Relaxed point defects in SiC (P63mc)

Each is one defect in a periodic cell, named by the atoms that it adds and removes. Nearby atoms may have rearranged, and its site needn't be the most stable one. Unless it was free, the lattice is the bulk crystal's, which may come from another functional.

Co in place of one Si atom (C48CoSi47, charge -1, atomic moments summing to 1.7 μB), loosely relaxed in r2SCAN:
96
Lattice="0 0 10.0762 9.233 5.3307 0 0 10.6613 0" pbc="T T T"
Si 1.539 2.679 0.019
Si 4.615 2.669 0.002
Si 0.001 5.326 0.002
Si 3.08 5.333 0.003
Si 6.155 5.332 0
Si 9.219 5.338 0.01
Si 1.536 7.999 0.003
Si 3.068 10.67 0.005
Si 7.694 13.324 0.004
C 7.646 8.001 1.831
C 1.593 2.726 1.868
C 0.005 5.333 1.888
C 6.146 5.323 1.886
C 3.084 5.352 1.888
C 1.535 8 1.889
C 4.609 8.003 1.885
C 3.068 10.669 1.892
C 6.151 10.655 1.885
C 4.622 13.323 1.888
C 7.685 13.309 1.889
C 9.187 15.936 1.873
Co 0.002 1.781 2.519
Si 3.06 1.795 2.52
Si 1.549 4.442 2.517
Si 4.611 4.442 2.516
Si 3.079 7.116 2.518
Si 6.162 7.101 2.507
Si 1.519 9.789 2.527
Si 4.609 9.774 2.516
Si 7.707 9.755 2.51
Si 6.154 12.43 2.518
Si 9.228 12.437 2.517
Si 7.683 15.094 2.522
C 1.543 4.441 4.416
C 4.616 4.438 4.412
C 0.002 7.104 4.414
C 3.079 7.108 4.412
C 6.158 7.104 4.406
C 1.538 9.769 4.42
C 4.615 9.771 4.412
C 7.698 9.762 4.408
C 3.083 12.438 4.417
C 6.159 12.432 4.412
C 7.693 15.096 4.417
C 0.02 1.757 4.499
Si 0 0.007 5.048
Si 1.531 2.653 5.041
Si 0.004 5.323 5.033
Si 3.077 5.328 5.034
Si 6.159 5.328 5.032
Si 1.541 7.996 5.036
Si 4.621 7.993 5.031
Si 7.717 7.975 5.029
Si 3.075 10.663 5.037
Si 6.161 10.654 5.03
Si 4.618 13.321 5.034
Si 7.696 13.325 5.037
C 1.552 2.671 6.939
C 0.002 5.328 6.923
C 3.08 5.332 6.922
C 6.154 5.329 6.921
C 1.54 7.993 6.926
C 4.615 7.996 6.92
C 7.69 7.996 6.929
C 0.001 10.648 6.944
C 3.077 10.663 6.928
C 6.157 10.661 6.919
C 4.622 13.326 6.923
C 7.697 13.322 6.926
Si 6.154 8.885 7.55
Si 1.536 0.892 7.565
Si 0.004 3.55 7.556
Si 3.085 3.556 7.559
Si 1.541 6.218 7.556
Si 4.618 6.22 7.554
Si 7.696 6.216 7.554
Si 0.002 8.88 7.563
Si 3.078 8.886 7.556
Si 4.619 11.55 7.555
Si 7.697 11.546 7.555
Si 6.16 14.213 7.556
C 0 3.557 9.445
C 3.09 3.564 9.443
C 4.618 6.225 9.448
C 7.688 6.22 9.441
C 6.144 8.892 9.434
C 7.695 11.548 9.45
C 1.533 0.897 9.46
C 6.159 3.555 9.45
C 1.54 6.221 9.451
C -0.001 8.878 9.452
C 3.075 8.89 9.452
C 4.615 11.553 9.452
Si 4.615 8.002 10.075
Si 7.689 7.997 10.063
Si 6.153 10.659 10.073

Co in place of one Si atom (C48CoSi47, charge +1), relaxed in r2SCAN:
96
Lattice="0 0 10.0762 9.233 5.3307 0 0 10.6613 0" pbc="T T T"
Si 4.61 2.665 0.002
Si 3.069 5.337 0.002
Si 6.147 5.332 0.001
Si 1.54 8.004 0
Si 4.615 7.996 0.002
Si 3.081 10.661 -0.001
Si 6.156 10.666 0.001
Si 9.228 10.673 0
Si 7.688 13.335 0.002
C 0.001 0.005 1.89
C 1.524 2.662 1.894
C 4.602 2.665 1.891
C 3.067 5.325 1.891
C 6.146 5.328 1.893
C 1.534 8.007 1.889
C 4.617 7.997 1.891
C 7.688 8.003 1.891
C 3.084 10.66 1.889
C 6.155 10.66 1.889
C 9.229 10.675 1.89
C 7.692 13.334 1.891
Si 4.606 4.441 2.529
Si 7.67 4.448 2.539
Si 1.517 4.466 2.54
Si 3.074 7.11 2.53
Si 6.141 7.088 2.54
Co 9.221 7.108 2.509
Si 1.564 9.778 2.539
Si 4.621 9.768 2.528
Si 7.705 9.799 2.539
Si 3.083 12.416 2.54
Si 6.152 12.441 2.531
Si 9.229 12.452 2.528
C 4.611 4.444 4.42
C 7.685 4.44 4.421
C 1.535 4.453 4.421
C 3.075 7.11 4.42
C 6.146 7.107 4.422
C 9.23 7.11 4.404
C 1.544 9.771 4.42
C 4.616 9.775 4.42
C 7.69 9.783 4.42
C 3.08 12.439 4.421
C 6.152 12.442 4.42
C 9.229 12.444 4.419
Si 1.555 2.68 5.028
Si 4.617 2.67 5.047
Si 3.077 5.337 5.047
Si 1.538 7.995 5.046
Si 4.611 8 5.046
Si 7.672 8.011 5.029
Si 3.082 10.662 5.049
Si 6.15 10.668 5.046
Si 7.69 13.325 5.048
Si 9.232 15.971 5.027
Si 6.148 5.33 5.051
Si 9.229 10.672 5.05
C 1.53 2.667 6.92
C 4.613 2.669 6.933
C 3.073 5.335 6.932
C 6.15 5.333 6.932
C 9.231 5.34 6.918
C 1.538 8 6.932
C 4.615 7.998 6.932
C 7.697 7.996 6.921
C 3.078 10.664 6.93
C 6.153 10.665 6.932
C 9.23 10.668 6.932
C 7.69 13.331 6.934
Si 1.541 0.89 7.547
Si 7.689 6.22 7.55
Si 3.075 3.558 7.555
Si 6.152 3.557 7.563
Si 1.536 6.225 7.563
Si 4.612 6.222 7.563
Si -0.001 8.888 7.553
Si 3.078 8.888 7.561
Si 6.154 8.889 7.554
Si 9.231 8.893 7.551
Si 4.616 11.553 7.562
Si 7.692 11.555 7.563
C 1.542 0.89 9.445
C 7.69 6.22 9.448
C 9.231 8.893 9.449
C 3.069 3.556 9.46
C 6.149 3.558 9.458
C 1.534 6.227 9.457
C 4.612 6.221 9.458
C 3.08 8.888 9.455
C 6.158 8.885 9.458
C 4.616 11.553 9.457
C 7.692 11.558 9.457
C 9.23 14.223 9.457
Si 0 0.018 10.052
Si 1.521 2.659 10.054
Si 7.704 7.992 10.054

Co in place of one Si atom (C48CoSi47, charge -3, atomic moments summing to 1.9 μB), loosely relaxed in r2SCAN:
96
Lattice="0 0 10.0762 9.233 5.3307 0 0 10.6613 0" pbc="T T T"
Si 4.616 2.673 0.005
Si 0.001 5.315 0.007
Si 3.084 5.326 0.005
Si 6.171 5.339 0.008
Si 1.531 7.993 0.005
Si 4.618 8.005 0.006
Si 3.065 10.669 0.007
Si 6.148 10.656 0.005
Si 7.703 13.323 0.006
Si 0.001 0.015 0.052
Si 1.53 2.66 0.052
Si 7.708 7.989 0.051
C 1.64 2.724 1.855
C 3.095 5.347 1.887
C 6.162 5.334 1.891
C 1.543 7.967 1.889
C 4.591 8.002 1.889
C 7.59 8.053 1.851
C 3.069 10.663 1.891
C 6.133 10.679 1.889
C 9.23 10.652 1.89
C 4.64 13.333 1.887
C 7.687 13.301 1.889
C 9.23 15.873 1.852
Si 3.057 1.803 2.5
Si 1.551 4.411 2.5
Si 4.622 4.446 2.509
Si 3.076 7.106 2.507
Si 6.171 7.133 2.501
Co 9.227 7.104 2.534
Si 7.676 9.744 2.502
Si 1.505 9.772 2.502
Si 4.604 9.775 2.509
Si 6.153 12.437 2.507
Si 9.229 12.426 2.509
Si 7.724 15.104 2.501
C 3.078 1.777 4.408
C 1.539 4.442 4.408
C 4.616 4.442 4.41
C 7.693 4.441 4.41
C 3.077 7.108 4.408
C 6.154 7.107 4.41
C 1.536 9.771 4.409
C 4.613 9.774 4.411
C 7.691 9.771 4.409
C 6.156 12.437 4.409
C 9.232 12.434 4.411
C 0.001 1.777 4.55
Si 0.001 0.029 5.037
Si 1.515 2.651 5.035
Si 4.611 2.662 5.026
Si 0 5.318 5.025
Si 3.072 5.327 5.026
Si 6.163 5.335 5.027
Si 1.538 8.001 5.026
Si 4.622 7.993 5.027
Si 7.72 7.981 5.037
Si 3.068 10.666 5.025
Si 6.16 10.658 5.026
Si 7.694 13.332 5.027
C 1.556 2.675 6.94
C 3.081 5.335 6.917
C 6.156 5.331 6.922
C 1.539 7.99 6.917
C 4.611 7.998 6.919
C 7.68 8.004 6.943
C 0 10.644 6.943
C 3.073 10.662 6.92
C 6.15 10.664 6.917
C 9.232 10.657 6.92
C 4.622 13.326 6.917
C 7.693 13.321 6.919
Si 1.534 0.893 7.57
Si 0.003 3.546 7.57
Si 3.086 3.558 7.562
Si 6.159 3.555 7.557
Si 1.539 6.214 7.555
Si 4.62 6.221 7.557
Si 7.7 6.222 7.57
Si 0.001 8.878 7.564
Si 3.073 8.887 7.556
Si 6.151 8.888 7.564
Si 7.695 11.544 7.556
Si 4.613 11.551 7.555
C 3.097 3.564 9.434
C 1.543 6.213 9.448
C 0.002 8.869 9.435
C 3.072 8.887 9.449
C 6.143 8.893 9.435
C 7.693 11.543 9.449
C 4.613 11.556 9.448
C 1.542 0.89 9.452
C 0.003 3.555 9.452
C 4.625 6.226 9.451
C 7.698 6.221 9.451
C 6.166 14.218 9.451

Co in place of one Si atom (C48CoSi47, charge -2, atomic moments summing to 2.5 μB), loosely relaxed in r2SCAN:
96
Lattice="0 0 10.0762 9.233 5.3307 0 0 10.6613 0" pbc="T T T"
Si 1.549 2.671 0.026
Si 4.62 2.672 0.004
Si -0.001 5.319 0.007
Si 3.086 5.33 0.004
Si 6.167 5.337 0.007
Si 1.534 7.988 0.005
Si 4.613 8.003 0.005
Si 7.683 8.002 0.027
Si 0 10.648 0.027
Si 3.066 10.666 0.007
Si 6.146 10.661 0.004
Si 7.699 13.32 0.005
C 1.631 2.718 1.854
C 3.093 5.344 1.888
C 6.162 5.334 1.89
C 1.544 7.972 1.889
C 4.594 8.002 1.888
C 7.599 8.049 1.853
C 3.069 10.664 1.889
C 6.136 10.677 1.889
C 9.231 10.653 1.89
C 4.637 13.332 1.888
C 7.689 13.304 1.888
C 9.232 15.884 1.853
Co -0.001 1.777 2.523
Si 3.065 1.796 2.506
Si 1.549 4.422 2.506
Si 4.624 4.446 2.511
Si 3.076 7.106 2.513
Si 6.165 7.127 2.506
Si 1.514 9.77 2.506
Si 4.604 9.777 2.511
Si 7.679 9.752 2.506
Si 6.154 12.438 2.513
Si 9.231 12.426 2.511
Si 7.716 15.102 2.507
C 3.076 1.78 4.411
C 1.54 4.439 4.411
C 4.619 4.443 4.411
C -0.001 7.102 4.411
C 3.077 7.106 4.412
C 6.155 7.111 4.411
C 1.535 9.77 4.411
C 4.612 9.775 4.411
C 7.689 9.771 4.411
C 6.154 12.438 4.412
C 7.697 15.102 4.412
C -0.001 1.776 4.534
Si 0.001 0.026 5.041
Si 1.517 2.652 5.041
Si 4.612 2.664 5.029
Si -0.001 5.319 5.029
Si 3.074 5.326 5.029
Si 6.165 5.335 5.028
Si 1.538 7.998 5.028
Si 4.62 7.995 5.028
Si 7.717 7.983 5.041
Si 3.068 10.666 5.029
Si 6.157 10.659 5.028
Si 7.695 13.33 5.028
C 1.552 2.673 6.944
C 0 5.326 6.923
C 3.082 5.334 6.919
C 6.159 5.333 6.923
C 1.54 7.989 6.919
C 4.611 7.998 6.919
C 7.68 8.004 6.944
C 0.001 10.645 6.944
C 3.074 10.663 6.923
C 6.151 10.665 6.919
C 4.622 13.329 6.919
C 7.694 13.321 6.918
Si 1.534 0.892 7.568
Si 0.001 3.546 7.568
Si 3.086 3.558 7.559
Si 1.54 6.214 7.554
Si 4.621 6.222 7.555
Si 7.702 6.223 7.568
Si 0.002 8.876 7.559
Si 3.074 8.886 7.555
Si 6.149 8.889 7.559
Si 7.694 11.545 7.555
Si 4.614 11.553 7.554
Si 6.161 14.217 7.555
C 3.097 3.564 9.437
C 1.542 6.211 9.449
C 4.624 6.225 9.449
C 0.002 8.863 9.437
C 3.071 8.886 9.449
C 6.138 8.896 9.437
C 7.693 11.542 9.449
C 4.61 11.556 9.449
C 6.165 14.218 9.449
C 1.536 0.891 9.457
C 0.001 3.55 9.457
C 7.7 6.222 9.457

Co in place of one Si atom (C48CoSi47, atomic moments summing to 0.8 μB), loosely relaxed in r2SCAN:
96
Lattice="0 0 10.0762 9.233 5.3307 0 0 10.6613 0" pbc="T T T"
Si 1.529 2.66 0.012
Si -0.001 5.326 0.003
Si 3.074 5.331 0.005
Si 1.535 7.999 -0.001
Si 4.613 7.994 0
Si 3.073 10.663 0.003
Si 6.156 10.656 -0.001
Si 4.615 13.322 0.005
Si 7.691 13.323 0
C 1.584 2.697 1.915
C 0.004 5.329 1.891
C 3.078 5.344 1.89
C 6.138 5.319 1.885
C 1.528 8.005 1.887
C 4.607 7.997 1.886
C 7.65 7.972 1.873
C 6.157 10.647 1.887
C 3.076 10.665 1.891
C 4.623 13.318 1.89
C 7.688 13.313 1.886
C 9.185 15.959 1.872
Co 0.01 1.777 2.489
Si 4.606 4.436 2.519
Si 7.669 4.433 2.517
Si 1.545 4.454 2.534
Si 3.073 7.116 2.521
Si 6.14 7.088 2.518
Si 1.534 9.789 2.523
Si 4.613 9.767 2.519
Si 7.708 9.761 2.523
Si 3.086 12.438 2.534
Si 6.157 12.427 2.521
Si 9.227 12.439 2.519
C 0.027 1.794 4.421
C 4.615 4.442 4.414
C 7.69 4.44 4.41
C 1.547 4.456 4.421
C 0.002 7.109 4.414
C 3.08 7.113 4.414
C 6.152 7.106 4.41
C 1.543 9.774 4.413
C 4.618 9.774 4.413
C 7.697 9.776 4.412
C 3.092 12.439 4.421
C 6.16 12.438 4.414
Si 1.557 2.677 5.029
Si 0.005 5.333 5.042
Si 3.082 5.338 5.042
Si 6.154 5.329 5.036
Si 1.541 7.998 5.037
Si 4.619 7.999 5.037
Si 7.696 7.999 5.016
Si 0.003 10.661 5.016
Si 3.082 10.664 5.042
Si 6.158 10.663 5.037
Si 4.624 13.327 5.042
Si 7.697 13.326 5.037
C 0.002 0.005 6.916
C 1.544 2.668 6.925
C 0.001 5.331 6.928
C 3.08 5.333 6.929
C 6.153 5.329 6.922
C 1.541 7.997 6.924
C 4.617 7.996 6.925
C 7.7 7.994 6.915
C 3.08 10.661 6.928
C 6.158 10.662 6.925
C 4.62 13.327 6.929
C 7.695 13.327 6.924
Si 7.692 6.217 7.545
Si 0.002 8.885 7.55
Si 6.158 8.884 7.549
Si 1.541 0.892 7.554
Si 0.005 3.552 7.553
Si 3.08 3.555 7.559
Si 1.54 6.221 7.559
Si 4.617 6.22 7.558
Si 3.08 8.886 7.559
Si 4.62 11.55 7.559
Si 7.697 11.55 7.558
Si 6.157 14.215 7.558
C 7.686 6.213 9.436
C 6.154 8.881 9.446
C 9.23 14.214 9.446
C 1.533 0.888 9.452
C 3.078 3.553 9.459
C 1.537 6.22 9.454
C 4.615 6.218 9.452
C 3.076 8.886 9.453
C 9.231 8.88 9.451
C 4.616 11.546 9.454
C 7.695 11.546 9.453
C 6.154 14.212 9.452
Si 6.149 5.326 10.074
Si 9.219 5.335 10.067
Si 7.693 7.981 10.065
